Relaxed structures: P63/mmc PdTe(10-10) on P42/mnm MoO2(100)

5 cells of PdTe(10-10) on 9 of MoO2(100), with [0001] along [01-1]; the film is strained by +2.7% and −2.1% in the plane and −0.6% along its normal. The learned potential PET-MAD placed the film on the substrate, for up to three pairs of terminations. DFT then relaxed up to 6 Å on each side of the interface, with the rest of the substrate held and the rest of the film rigid, and the same atoms of each slab alone.

The interface (45 Mo, 90 O, 40 Pd and 40 Te atoms), relaxed in r2SCAN+rVV10:
215
Lattice="2.7057 4.912 0 -18.9399 9.8239 0 0 0 43.2" pbc="T T F"
O -9.476 5.084 7.535
O -6.77 5.083 7.535
O -4.064 5.083 7.535
O -1.359 5.083 7.535
O 1.347 5.083 7.535
O -17.593 9.995 7.535
O -14.887 9.995 7.535
O -12.181 9.995 7.535
O -9.476 9.995 7.535
Mo -0.004 0.019 8.875
Mo -8.121 4.931 8.875
Mo -5.415 4.931 8.875
Mo -2.71 4.931 8.875
Mo -0.004 4.931 8.875
Mo -16.238 9.843 8.875
Mo -13.532 9.843 8.875
Mo -10.827 9.843 8.875
Mo -8.121 9.843 8.875
O -6.766 3.776 9.747
O -4.06 3.776 9.747
O -1.354 3.776 9.747
O 1.352 3.776 9.747
O -14.883 8.688 9.747
O -12.177 8.688 9.747
O -9.471 8.688 9.747
O -6.766 8.688 9.747
O -14.883 13.6 9.747
O 0.001 1.397 10.119
O -10.822 6.309 10.119
O -8.117 6.309 10.119
O -5.411 6.309 10.119
O -2.705 6.309 10.119
O 0.001 6.309 10.119
O -16.234 11.221 10.119
O -13.528 11.221 10.119
O -10.822 11.221 10.119
Mo -4.059 2.443 11.291
Mo -1.354 2.443 11.291
Mo -12.177 7.355 11.291
Mo -9.471 7.355 11.291
Mo -6.765 7.355 11.291
Mo -4.059 7.355 11.291
Mo -17.588 12.267 11.291
Mo -14.882 12.267 11.291
Mo -12.177 12.267 11.291
O -5.412 3.531 12.295
O -2.707 3.531 12.295
O -0.001 3.531 12.295
O -16.235 8.443 12.295
O -13.529 8.443 12.295
O -10.824 8.443 12.295
O -8.118 8.443 12.295
O -5.412 8.443 12.295
O -16.235 13.355 12.295
O -1.353 1.068 12.616
O -9.47 5.98 12.616
O -6.764 5.98 12.616
O -4.058 5.98 12.616
O -1.353 5.98 12.616
O -17.587 10.892 12.616
O -14.881 10.892 12.616
O -12.175 10.892 12.616
O -9.47 10.892 12.616
Mo 0 0 13.708
Mo -8.117 4.912 13.708
Mo -5.411 4.912 13.708
Mo -2.706 4.912 13.708
Mo 0 4.912 13.708
Mo -16.234 9.824 13.708
Mo -13.528 9.824 13.708
Mo -10.823 9.824 13.708
Mo -8.117 9.824 13.708
O -6.788 3.821 14.76
O -4.035 3.819 14.759
O -1.37 3.818 14.754
O 1.364 3.814 14.768
O -14.901 8.725 14.765
O -12.158 8.732 14.754
O -9.493 8.731 14.756
O -6.742 8.734 14.759
O -14.883 13.649 14.759
O -10.822 6.23 15.108
O -5.414 6.227 15.114
O 0.002 6.231 15.114
O -16.221 11.178 15.136
O -13.541 11.159 15.116
O 0.002 1.389 15.175
O -8.117 6.331 15.204
O -2.704 6.327 15.208
O -10.828 11.233 15.192
Mo -3.917 2.489 16.131
Mo -1.458 2.476 16.131
Mo -12.051 7.395 16.125
Mo -9.607 7.398 16.131
Mo -6.628 7.4 16.138
Mo -4.196 7.398 16.139
Mo -17.517 12.305 16.126
Mo -14.844 12.301 16.136
Mo -12.301 12.307 16.133
O -5.416 3.526 17.181
O -0.004 3.562 17.209
O -2.688 3.674 17.237
O -13.531 8.439 17.195
O -8.115 8.439 17.189
O -10.832 8.585 17.231
O -16.259 8.56 17.257
O -5.412 8.589 17.251
O -16.215 13.446 17.26
O -1.366 1.244 17.781
O -9.508 6.191 17.791
O -6.729 6.185 17.801
O -4.106 6.176 17.803
O -1.321 6.215 17.808
O -17.569 11.117 17.777
O -14.869 11.065 17.786
O -12.223 11.105 17.791
O -9.43 11.101 17.789
Mo -5.421 4.866 18.475
Mo -0.025 4.895 18.473
Mo -8.118 4.98 18.544
Mo -2.708 4.971 18.527
Mo -13.533 9.784 18.472
Mo -8.11 9.8 18.471
Mo -18.901 9.858 18.521
Mo -10.825 9.887 18.509
Mo -16.238 9.857 18.555
O -4.083 4.524 19.821
O 1.333 4.553 19.8
O -14.848 9.439 19.842
O -9.457 9.521 19.828
O -12.192 9.559 19.837
O -6.738 4.625 19.857
O -1.328 4.643 19.857
O -17.597 9.624 19.914
O -6.797 9.587 19.866
Te -7.154 7.722 22.249
Te 0.405 3.749 22.309
Te -3.233 5.912 22.302
Te -14.66 11.729 22.253
Te -10.881 9.739 22.391
Pd -2.135 3.628 23.449
Pd -5.9 5.598 23.409
Pd -0.701 6.022 23.446
Pd -9.691 7.531 23.448
Pd -4.529 8.009 23.414
Pd -13.489 9.514 23.441
Pd -17.247 11.463 23.413
Pd -12.103 11.928 23.445
Pd -15.889 13.884 23.413
Pd -8.299 9.946 23.454
Te -0.855 1.408 24.405
Te -4.695 3.329 24.396
Te -8.432 5.327 24.394
Te -12.254 7.263 24.427
Te -16.047 9.238 24.395
Te -1.42 4.82 25.832
Te -5.212 6.782 25.807
Te -8.994 8.748 25.834
Te -12.793 10.709 25.827
Te -16.57 12.685 25.81
Pd -0.205 2.595 26.896
Pd -3.991 4.579 26.904
Pd 1.152 5.064 26.913
Pd -7.777 6.518 26.885
Pd -2.635 7.049 26.883
Pd -11.573 8.499 26.91
Pd -6.432 8.995 26.9
Pd -15.356 10.464 26.889
Pd -10.211 10.965 26.909
Pd -14.006 12.938 26.884
Te -2.774 2.364 28.105
Te -6.562 4.329 28.105
Te -10.35 6.294 28.105
Te -14.138 8.258 28.105
Te -17.926 10.223 28.105
Te 0.474 3.835 29.317
Te -3.314 5.8 29.317
Te -7.102 7.765 29.317
Te -10.89 9.73 29.317
Te -14.678 11.694 29.317
Pd -2.103 3.595 30.503
Pd -5.891 5.559 30.503
Pd -0.751 6.034 30.502
Pd -9.679 7.524 30.503
Pd -4.539 7.999 30.502
Pd -13.467 9.489 30.503
Pd -8.327 9.964 30.502
Pd -17.255 11.454 30.503
Pd -12.115 11.929 30.502
Pd -15.903 13.893 30.502
Te -0.885 1.375 31.608
Te -4.673 3.339 31.608
Te -8.461 5.304 31.608
Te -12.249 7.269 31.608
Te -16.037 9.234 31.608
Te -1.423 4.807 32.995
Te -5.211 6.771 32.995
Te -8.999 8.736 32.995
Te -12.787 10.701 32.995
Te -16.575 12.666 32.995
Pd -0.198 2.572 33.998
Pd -3.986 4.537 33.998
Pd 1.137 5.074 33.994
Pd -7.773 6.502 33.998
Pd -2.651 7.038 33.994
Pd -11.562 8.467 33.998
Pd -6.439 9.003 33.994
Pd -15.35 10.431 33.998
Pd -10.227 10.968 33.994
Pd -14.015 12.933 33.994
Te -2.774 2.349 35.179
Te -6.562 4.314 35.179
Te -10.35 6.279 35.179
Te -14.138 8.244 35.179
Te -17.925 10.208 35.179

The strained slab of P63/mmc PdTe(10-10) alone (40 Pd and 40 Te atoms), relaxed in r2SCAN+rVV10:
80
Lattice="2.7057 4.912 0 -18.9399 9.8239 0 0 0 26.88" pbc="T T F"
Te 0.478 3.818 6.994
Te -3.311 5.783 6.994
Te -7.096 7.75 6.994
Te -10.879 9.717 6.994
Te -14.671 11.68 6.994
Pd -2.11 3.595 8.162
Pd -5.896 5.56 8.163
Pd -0.723 6.007 8.161
Pd -9.681 7.526 8.163
Pd -4.511 7.974 8.16
Pd -13.47 9.493 8.163
Pd -8.299 9.943 8.16
Pd -17.26 11.455 8.163
Pd -12.084 11.906 8.16
Pd -15.874 13.868 8.161
Te -0.874 1.364 9.148
Te -4.663 3.328 9.148
Te -8.45 5.295 9.149
Te -12.236 7.262 9.149
Te -16.024 9.225 9.148
Te -1.416 4.805 10.553
Te -5.204 6.771 10.554
Te -8.991 8.737 10.554
Te -12.778 10.702 10.554
Te -16.568 12.666 10.554
Pd -0.198 2.592 11.632
Pd -3.987 4.558 11.632
Pd 1.153 5.059 11.632
Pd -7.775 6.523 11.631
Pd -2.633 7.023 11.633
Pd -11.561 8.488 11.631
Pd -6.421 8.989 11.633
Pd -15.348 10.451 11.631
Pd -10.209 10.955 11.634
Pd -13.999 12.919 11.633
Te -2.766 2.356 12.838
Te -6.554 4.321 12.838
Te -10.342 6.285 12.838
Te -14.13 8.25 12.838
Te -17.918 10.215 12.838
Te 0.482 3.827 14.049
Te -3.306 5.792 14.049
Te -7.094 7.757 14.049
Te -10.882 9.721 14.049
Te -14.67 11.686 14.049
Pd -2.095 3.587 15.235
Pd -5.883 5.551 15.235
Pd -0.743 6.026 15.234
Pd -9.671 7.516 15.235
Pd -4.531 7.991 15.234
Pd -13.459 9.481 15.235
Pd -8.319 9.956 15.234
Pd -17.247 11.446 15.235
Pd -12.107 11.92 15.234
Pd -15.895 13.885 15.234
Te -0.877 1.366 16.341
Te -4.665 3.331 16.341
Te -8.453 5.296 16.341
Te -12.241 7.261 16.341
Te -16.029 9.226 16.341
Te -1.415 4.799 17.728
Te -5.203 6.763 17.728
Te -8.991 8.728 17.728
Te -12.778 10.693 17.728
Te -16.567 12.658 17.728
Pd -0.19 2.564 18.731
Pd -3.978 4.529 18.731
Pd 1.145 5.066 18.726
Pd -7.765 6.494 18.731
Pd -2.643 7.03 18.726
Pd -11.553 8.458 18.731
Pd -6.431 8.995 18.726
Pd -15.341 10.423 18.731
Pd -10.219 10.96 18.726
Pd -14.007 12.925 18.726
Te -2.765 2.341 19.912
Te -6.553 4.306 19.912
Te -10.342 6.271 19.912
Te -14.13 8.235 19.912
Te -17.917 10.2 19.912
